Relaxed surfaces of ZnGeAsP (Cc)

Miller indices refer to the conventional cell with roughly a = 7.8 Å, b = 7.8 Å, c = 6.7 Å, beta = 125.6°. A slab's termination, or an adsorbate's site, needn't be the most stable one. Unless it was free, the lattice is the bulk crystal's, which may come from another functional.

A (010) slab (6 As, 6 Ge, 6 P and 6 Zn atoms), relaxed in r2SCAN:
24
Lattice="6.7213 0 0 2.1508 6.4058 0 0 0 23.8454" pbc="T T F"
P 3.807 6.398 6.673
As 5.998 3.194 6.886
Ge 5.714 5.544 7.413
Zn 1.479 2.171 7.467
Zn 2.895 5.606 8.748
As 5.15 0.024 8.964
Ge 5.049 2.459 8.999
P 2.837 3.254 9.027
As 1.738 0.068 10.876
Ge 1.697 2.506 10.947
P 6.185 3.23 10.92
Zn 6.178 5.584 11.023
Zn 5.103 2.381 12.822
P 5.109 0.027 12.926
Ge 2.772 5.709 12.898
As 2.814 3.271 12.969
P 1.761 0.051 14.818
Ge 6.125 5.661 14.846
As 6.225 3.227 14.882
Zn 1.819 2.403 15.098
Ge 4.638 2.341 16.432
Zn 2.555 5.373 16.378
As 7.074 6.396 16.96
P 2.732 3.195 17.172

A (010) slab (6 As, 6 Ge, 6 P and 6 Zn atoms), relaxed in r2SCAN:
24
Lattice="6.7213 0 0 2.1508 6.4058 0 0 0 23.9138" pbc="T T F"
As 4.937 0.003 6.65
P 2.746 3.135 7.022
Ge 4.797 2.164 7.501
Zn 2.424 5.446 7.455
P 6.184 3.292 8.947
Zn 6.258 5.686 8.919
Ge 1.659 2.468 8.971
As 1.768 0.044 9.063
P 5.14 0.042 10.929
Zn 5.087 2.415 10.89
As 2.794 3.252 10.997
Ge 2.785 5.69 11.077
Ge 6.146 5.69 12.837
As 6.155 3.252 12.917
P 1.779 0.042 12.985
Zn 1.726 2.415 13.023
As 5.129 0.044 14.851
Ge 5.02 2.468 14.943
P 2.823 3.292 14.966
Zn 2.897 5.686 14.995
Ge 1.436 2.164 16.413
Zn 5.785 5.446 16.459
P 6.106 3.135 16.892
As 1.577 0.003 17.264

A (20-1) slab (6 As, 6 Ge, 6 P and 6 Zn atoms), relaxed in r2SCAN with the first 8 atoms held:
24
Lattice="6.7372 0 0 -2.1498 6.385 0 0 0 23.8825" pbc="T T F"
Zn 1.775 2.445 10.904
P 4.007 3.201 10.954
Ge 4.005 5.546 11.011
As -0.451 6.378 10.975
Zn 5.068 2.32 12.872
As 0.63 3.175 12.942
P 2.913 6.348 12.921
Ge 0.691 5.602 12.978
P -0.333 6.373 6.735
As 4.086 3.055 6.916
Zn 4.41 5.448 7.429
Ge 1.945 2.068 7.502
Zn 0.568 5.608 8.836
As 5.035 0.002 9.03
Ge 5.127 2.43 9.029
P 0.6 3.23 8.961
As 4.019 3.232 14.921
Zn 4.029 5.72 14.95
P -0.425 6.383 14.885
Ge 1.763 2.339 14.954
Zn 0.995 5.353 16.43
Ge 5.413 2.042 16.458
P 0.718 3.031 16.911
As 3.096 6.25 17.24

A (11-1) slab (12 As, 12 Ge, 12 P and 12 Zn atoms), relaxed in r2SCAN with the first 22 atoms held:
48
Lattice="6.7213 0 0 2.1508 10.1413 0 0 0 28.8383" pbc="T T F"
Zn 5.039 3.83 11.223
Zn 2.754 8.901 11.223
As 2.747 4.314 11.936
As 7.183 9.384 11.936
Zn 1.679 2.193 12.557
Zn 6.115 7.264 12.557
As 6.108 2.794 13.175
As 3.823 7.865 13.175
Ge 4.978 0.751 13.844
Ge 2.693 5.821 13.844
P 2.761 1.24 14.421
P 7.197 6.31 14.421
Ge 6.054 4.358 15.037
Ge 3.768 9.429 15.037
P 3.837 4.824 15.632
P 8.273 9.894 15.632
Zn 2.754 2.806 16.189
Zn 7.19 7.876 16.189
As 7.183 3.289 16.902
As 4.898 8.36 16.902
Zn 6.115 1.169 17.523
Zn 3.83 6.239 17.523
As 5.938 5.097 7.057
Zn 4.102 3.677 7.908
As 1.261 3.819 8.083
As 6.013 9.03 8.062
Zn 8.423 8.959 8.329
Ge 0.341 1.4 8.71
Ge 5.275 6.795 8.824
P 2.937 7.253 9.356
P 4.946 2.198 9.512
Ge 1.612 5.358 10.046
Ge 3.758 0.272 10.085
P 1.58 0.828 10.673
P 6.176 5.856 10.735
As 1.575 6.944 18.052
As 3.784 1.801 18.201
Ge 7.211 4.92 18.693
Ge 4.888 9.844 18.87
P 4.997 5.178 19.294
P 0.452 0.12 19.497
Ge 8.021 8.156 20.128
Ge 4.145 3.17 20.273
P 1.889 4.241 20.509
Zn 0.71 2.177 20.601
Zn 4.503 6.915 20.741
P 5.848 8.861 20.774
As 2.243 6.401 21.719

A (31-2) slab (10 As, 10 Ge, 10 P and 10 Zn atoms), relaxed in r2SCAN with the first 15 atoms held:
40
Lattice="6.7372 0 0 0.1619 10.3422 0 0 0 25.8036" pbc="T T F"
Zn 0.536 1.075 10.83
P 6.298 7.04 11.21
Ge 1.783 7.709 11.546
As 0.613 3.316 11.828
Ge 2.894 4.072 12.178
As 1.844 9.967 12.437
Zn 3.981 0.443 12.697
P 2.892 6.262 13.017
Zn 5.124 6.98 13.259
P 3.986 2.603 13.639
Ge 6.209 3.271 13.975
As 5.2 9.221 14.257
Ge 0.744 9.977 14.607
As 6.269 5.53 14.866
Zn 1.831 6.347 15.126
As 5.304 1.232 7.098
As 5.996 9.144 7.369
Ge 0.45 2.576 7.897
P 0.389 4.797 7.861
Zn 1.474 9.274 8.274
P 1.879 1.096 8.814
Zn 2.42 5.293 8.787
Ge 4.07 1.753 9.198
As 2.908 7.669 9.346
Ge 5.231 8.58 9.682
As 4.071 4.053 9.989
Zn 6.38 4.901 10.202
P 5.063 0.325 10.692
P 0.621 1.825 15.45
Zn 2.924 2.482 15.818
P 1.969 8.534 15.973
Ge 4.17 9.291 16.508
As 2.824 4.827 16.708
Ge 5.144 5.469 17.06
Zn 5.871 2.115 17.294
Zn 0.313 8.191 17.445
As 3.774 1.039 17.645
P 4.978 7.642 18.04
P 6.228 4.076 18.578
Ge 1.805 3.929 18.748

A (221) slab (12 As, 12 Ge, 12 P and 12 Zn atoms), relaxed in r2SCAN with the first 16 atoms held:
48
Lattice="5.5618 0 0 -0.0534 15.6349 0 0 0 23.7791" pbc="T T F"
As 2.763 1.96 10.932
Ge 1.314 3.914 10.932
As 2.753 5.871 10.935
P 2.735 9.757 10.909
Zn 1.442 11.734 10.935
P 2.756 13.69 10.933
Zn 1.325 15.569 10.863
Ge 1.356 7.862 10.97
Zn 4.131 9.737 12.809
As 5.558 0.04 12.881
Ge 4.161 2.031 12.916
P 5.541 3.926 12.856
Zn 4.247 5.903 12.881
P -0.001 7.859 12.88
As 5.514 11.763 12.879
Ge 4.066 13.718 12.878
As 2.793 1.932 6.822
P 2.858 5.74 6.757
P 2.992 9.7 6.858
As 2.874 13.716 6.899
Zn 1.839 7.764 7.393
Zn 1.741 11.567 7.376
Ge 1.753 3.987 7.512
Ge 1.59 15.612 7.565
Zn 4.074 5.805 8.84
Zn 4.223 1.975 8.939
Ge 4.013 9.733 8.901
P 5.543 3.918 8.995
As 5.509 7.794 8.954
As 5.508 11.674 8.978
Ge 4.119 13.642 9.011
P 5.415 15.615 9.013
P 2.791 1.992 14.82
Zn 1.353 3.86 14.802
As 2.672 5.916 14.777
Ge 1.327 7.956 14.824
As 2.759 9.888 14.845
P 2.719 13.731 14.822
Zn 1.411 0.028 14.932
Ge 1.29 11.847 14.946
Ge 4.537 1.981 16.337
Ge 4.478 5.981 16.273
Zn 4.525 13.727 16.343
Zn 4.603 9.932 16.418
P 0.109 7.846 16.819
As 0.066 4.014 16.998
P 0.207 11.858 16.955
As 0.138 0.138 17.109

A (021) slab (8 As, 8 Ge, 8 P and 8 Zn atoms), relaxed in r2SCAN with the first 16 atoms held:
32
Lattice="6.7372 0 0 0.0359 7.869 0 0 0 24.3928" pbc="T T F"
P 2.751 0.987 10.202
P 6.157 2.954 10.162
As 2.78 4.943 10.183
As 6.16 6.91 10.179
Ge 0.529 1.046 10.947
Zn 3.925 2.907 10.919
Zn 0.48 4.875 11.038
Ge 3.879 6.948 11.011
As 0.468 1.019 13.375
As 3.849 2.986 13.371
P 0.475 4.932 13.394
P 3.881 6.899 13.355
Ge 4.99 4.991 14.14
Zn 1.649 6.852 14.112
Zn 4.906 0.951 14.23
Ge 1.567 3.024 14.203
P 5.217 4.098 6.742
As 1.922 2.498 6.876
P 2.112 6.383 6.929
Zn 6.615 5.923 7.07
Ge 3.102 4.473 7.69
As 5.457 0.106 7.9
Zn 2.917 0.464 7.889
Ge 6.436 2.473 7.899
P 1.588 2.977 16.545
P 4.764 1.003 16.594
As 4.942 5.044 16.592
As 1.495 7.161 16.595
Zn 6.037 2.897 16.831
Zn 2.547 5.06 16.862
Ge 5.988 7.073 17.509
Ge 2.655 1.168 17.73

A (22-3) slab (12 As, 12 Ge, 12 P and 12 Zn atoms), relaxed in r2SCAN with the first 16 atoms held:
48
Lattice="5.5618 0 0 -0.0336 15.5728 0 0 0 23.8195" pbc="T T F"
Zn 1.379 0.064 10.878
P 5.546 1.964 10.929
Ge 1.319 3.888 10.949
As 5.529 9.727 10.949
P 0.009 5.833 10.953
Ge 1.366 7.742 10.987
Zn 1.457 11.671 10.951
As 5.524 13.618 10.951
Zn 4.14 5.872 12.832
Zn 4.252 1.906 12.905
As 2.758 3.853 12.905
P 2.745 7.771 12.883
Ge 4.081 9.695 12.903
P 2.771 11.64 12.907
Ge 4.128 13.549 12.941
As 2.729 15.535 12.903
As 5.275 1.969 6.78
P 5.373 5.993 6.766
P 5.531 9.76 6.883
As 5.389 13.586 6.897
Zn 0.897 3.989 7.372
Zn 1.082 0.108 7.458
Ge 0.937 7.746 7.484
Ge 1.04 11.645 7.586
Ge 4.224 1.933 8.934
Zn 4.319 5.815 8.935
Zn 4.152 9.794 8.891
P 2.813 0.038 8.999
As 2.767 3.909 8.956
As 2.791 7.774 9.004
P 2.811 11.708 9.006
Ge 4.088 13.692 8.976
As 0.032 5.778 14.824
P 0.003 1.849 14.867
Ge 1.356 3.731 14.903
Zn 1.455 7.748 14.89
As -0.02 9.699 14.857
Zn 1.424 11.732 14.882
P 5.516 13.586 14.86
Ge 1.348 15.504 14.958
Ge 3.755 5.78 16.296
Zn 3.787 1.841 16.379
Ge 3.71 9.665 16.407
Zn 3.731 13.537 16.405
P 2.627 3.875 16.865
P 2.691 7.677 16.985
As 2.539 11.516 17.144
As 2.462 15.493 17.078
